Relaxed structures: P-3m1 BaMg2As2(0001) on F-43m ZnSe(110)

5 cells of BaMg2As2(0001) on 4 of ZnSe(110), with [1-100] along [1-10]; the film is strained by +3.1% and +1.1% in the plane and −1.1% along its normal. The learned potential PET-MAD placed the film on the substrate, for up to three pairs of terminations. DFT then relaxed up to 6 Å on each side of the interface, with the rest of the substrate held and the rest of the film rigid, and the same atoms of each slab alone.

The interface (30 As, 15 Ba, 30 Mg, 40 Se and 40 Zn atoms), relaxed in r2SCAN+rVV10:
155
Lattice="-7.9828 0 0 -3.9914 -11.2894 0 0 0 56" pbc="T T F"
Se -7.986 -6.933 7.441
Se -3.995 -6.933 7.441
Se -7.986 -1.288 7.441
Se -3.995 -1.288 7.441
Zn -9.983 -8.054 8.073
Zn -5.992 -8.054 8.073
Zn -5.992 -2.409 8.073
Zn -2 -2.409 8.073
Zn -7.982 -5.657 9.509
Zn -3.991 -5.657 9.509
Zn -7.982 -0.012 9.509
Zn -3.991 -0.012 9.509
Se -9.979 -9.882 9.61
Se -5.988 -9.882 9.61
Se -5.988 -4.237 9.61
Se -1.996 -4.237 9.61
Zn -9.977 -8.457 11.609
Zn -5.986 -8.457 11.609
Se -7.982 -7.038 11.565
Se -3.991 -7.038 11.565
Zn -5.986 -2.812 11.609
Zn -1.994 -2.812 11.609
Se -7.982 -1.393 11.565
Se -3.991 -1.393 11.565
Se -9.979 -9.878 13.579
Se -5.987 -9.878 13.579
Zn -7.983 -5.645 13.579
Zn -3.991 -5.645 13.579
Se -5.987 -4.234 13.579
Se -1.996 -4.234 13.579
Zn -3.991 0 13.579
Zn 0 0 13.579
Zn -9.979 -8.467 15.574
Zn -5.987 -8.467 15.574
Se -7.983 -7.056 15.574
Se -3.991 -7.056 15.574
Zn -5.987 -2.822 15.574
Zn -1.996 -2.822 15.574
Se -7.983 -1.411 15.574
Se -3.991 -1.411 15.574
Se -9.979 -9.878 17.57
Se -5.987 -9.878 17.57
Zn -7.983 -5.645 17.57
Zn -3.991 -5.645 17.57
Se -5.987 -4.234 17.57
Se -1.996 -4.234 17.57
Zn -3.991 0 17.57
Zn 0 0 17.57
Zn -9.979 -8.467 19.566
Zn -5.987 -8.467 19.566
Se -7.983 -7.056 19.566
Se -3.991 -7.056 19.566
Zn -5.987 -2.822 19.566
Zn -1.996 -2.822 19.566
Se -7.983 -1.411 19.566
Se -3.991 -1.411 19.566
Zn -7.97 -11.254 21.498
Se -9.982 -9.896 21.544
Se -5.978 -9.86 21.547
Se -5.998 -4.279 21.518
Se -1.973 -4.254 21.526
Zn -7.991 -5.712 21.641
Zn -3.973 -5.647 21.584
Zn -0.009 -0.026 21.613
Se -3.994 -1.454 23.439
Zn -9.923 -8.483 23.514
Zn -6.01 -8.324 23.465
Zn -6.006 -2.832 23.463
Zn -1.966 -2.844 23.493
Se -3.928 -7.089 23.573
Se -7.968 -1.42 23.658
Se -8.017 -6.983 23.751
Zn -8.006 -10.93 24.944
Se -5.933 -9.893 25.319
Se -5.866 -4.342 25.345
Se -2.173 -4.165 25.485
Se -9.98 -9.823 25.628
Zn -3.979 -5.96 25.755
Zn -7.983 -0.073 25.769
Zn -8.026 -5.22 25.856
Mg -9.445 -7.426 27.743
Mg -1.687 -2.771 27.654
Mg -5.657 -9.295 27.754
Mg -5.545 -4.588 27.841
Mg -5.436 -0.259 27.876
As -4.127 -7.009 28.076
As -0.195 -0.454 28.236
As -8.168 -5.05 28.438
As -4.184 -2.502 28.691
As -8.123 -9.398 28.859
Ba -10.818 -9.389 30.616
Ba -6.8 -7.11 30.624
Ba -2.838 -4.87 30.562
Ba -6.846 -2.603 30.586
Ba -2.784 -0.369 30.621
As -5.477 -9.383 32.681
As -9.469 -7.125 32.681
As -5.477 -4.868 32.681
As -1.486 -2.61 32.681
As -5.477 -0.352 32.681
Mg -8.132 -9.384 33.471
Mg -4.141 -7.126 33.471
Mg -8.132 -4.868 33.471
Mg -4.141 -2.61 33.471
Mg -0.149 -0.352 33.471
Mg -5.484 -9.386 35.361
Mg -9.475 -7.128 35.361
Mg -5.484 -4.87 35.361
Mg -1.492 -2.612 35.361
Mg -5.484 -0.354 35.361
As -8.138 -9.385 36.152
As -4.147 -7.127 36.152
As -8.138 -4.869 36.152
As -4.147 -2.611 36.152
As -0.155 -0.353 36.152
Ba -10.799 -9.385 38.24
Ba -6.807 -7.127 38.24
Ba -2.816 -4.869 38.24
Ba -6.807 -2.611 38.24
Ba -2.816 -0.354 38.24
As -5.477 -9.383 40.326
As -9.469 -7.125 40.326
As -5.477 -4.868 40.326
As -1.486 -2.61 40.326
As -5.477 -0.352 40.326
Mg -8.132 -9.384 41.116
Mg -4.141 -7.126 41.116
Mg -8.132 -4.868 41.116
Mg -4.141 -2.61 41.116
Mg -0.149 -0.352 41.116
Mg -5.484 -9.386 43.006
Mg -9.475 -7.128 43.006
Mg -5.484 -4.87 43.006
Mg -1.492 -2.612 43.006
Mg -5.484 -0.354 43.006
As -8.138 -9.385 43.797
As -4.147 -7.127 43.797
As -8.138 -4.869 43.797
As -4.147 -2.611 43.797
As -0.155 -0.353 43.797
Ba -10.793 -9.385 45.868
Ba -6.801 -7.127 45.868
Ba -2.81 -4.869 45.868
Ba -6.801 -2.611 45.868
Ba -2.81 -0.353 45.868
As -5.478 -9.389 48.028
As -9.469 -7.131 48.028
As -5.478 -4.873 48.028
As -1.486 -2.615 48.028
As -5.478 -0.357 48.028
Mg -8.132 -9.386 48.574
Mg -4.14 -7.128 48.574
Mg -8.132 -4.87 48.574
Mg -4.14 -2.612 48.574
Mg -0.149 -0.354 48.574

The strained slab of P-3m1 BaMg2As2(0001) alone (30 As, 15 Ba and 30 Mg atoms), relaxed in r2SCAN+rVV10:
75
Lattice="-7.9828 0 0 -3.9914 -11.2894 0 0 0 34.56" pbc="T T F"
Mg -5.49 -9.379 6.943
Mg -9.481 -7.122 6.943
Mg -5.49 -4.864 6.943
Mg -1.498 -2.606 6.943
Mg -5.49 -0.348 6.943
As -8.143 -9.38 7.492
As -4.152 -7.122 7.492
As -8.143 -4.865 7.492
As -4.152 -2.607 7.492
As -0.16 -0.349 7.492
Ba -10.806 -9.378 9.652
Ba -6.815 -7.12 9.652
Ba -2.823 -4.862 9.652
Ba -6.814 -2.605 9.652
Ba -2.823 -0.347 9.652
As -5.476 -9.379 11.724
As -9.468 -7.121 11.724
As -5.476 -4.863 11.724
As -1.485 -2.605 11.724
As -5.476 -0.347 11.724
Mg -8.131 -9.38 12.514
Mg -4.139 -7.122 12.514
Mg -8.131 -4.864 12.514
Mg -4.139 -2.606 12.514
Mg -0.148 -0.348 12.514
Mg -5.483 -9.382 14.404
Mg -9.474 -7.124 14.404
Mg -5.483 -4.866 14.404
Mg -1.491 -2.608 14.404
Mg -5.483 -0.35 14.404
As -8.137 -9.38 15.195
As -4.146 -7.123 15.195
As -8.137 -4.865 15.195
As -4.146 -2.607 15.195
As -0.154 -0.349 15.195
Ba -10.798 -9.381 17.283
Ba -6.806 -7.123 17.283
Ba -2.815 -4.865 17.283
Ba -6.806 -2.607 17.283
Ba -2.815 -0.349 17.283
As -5.476 -9.379 19.369
As -9.468 -7.121 19.369
As -5.476 -4.863 19.369
As -1.485 -2.605 19.369
As -5.476 -0.347 19.369
Mg -8.131 -9.38 20.159
Mg -4.139 -7.122 20.159
Mg -8.131 -4.864 20.159
Mg -4.139 -2.606 20.159
Mg -0.148 -0.348 20.159
Mg -5.483 -9.382 22.049
Mg -9.474 -7.124 22.049
Mg -5.483 -4.866 22.049
Mg -1.491 -2.608 22.049
Mg -5.483 -0.35 22.049
As -8.137 -9.38 22.84
As -4.146 -7.123 22.84
As -8.137 -4.865 22.84
As -4.146 -2.607 22.84
As -0.154 -0.349 22.84
Ba -10.792 -9.38 24.911
Ba -6.8 -7.122 24.911
Ba -2.809 -4.865 24.911
Ba -6.8 -2.607 24.911
Ba -2.809 -0.349 24.911
As -5.477 -9.384 27.071
As -9.468 -7.127 27.071
As -5.477 -4.869 27.071
As -1.485 -2.611 27.071
As -5.477 -0.353 27.071
Mg -8.131 -9.381 27.617
Mg -4.139 -7.123 27.617
Mg -8.131 -4.865 27.617
Mg -4.139 -2.608 27.617
Mg -0.148 -0.35 27.617
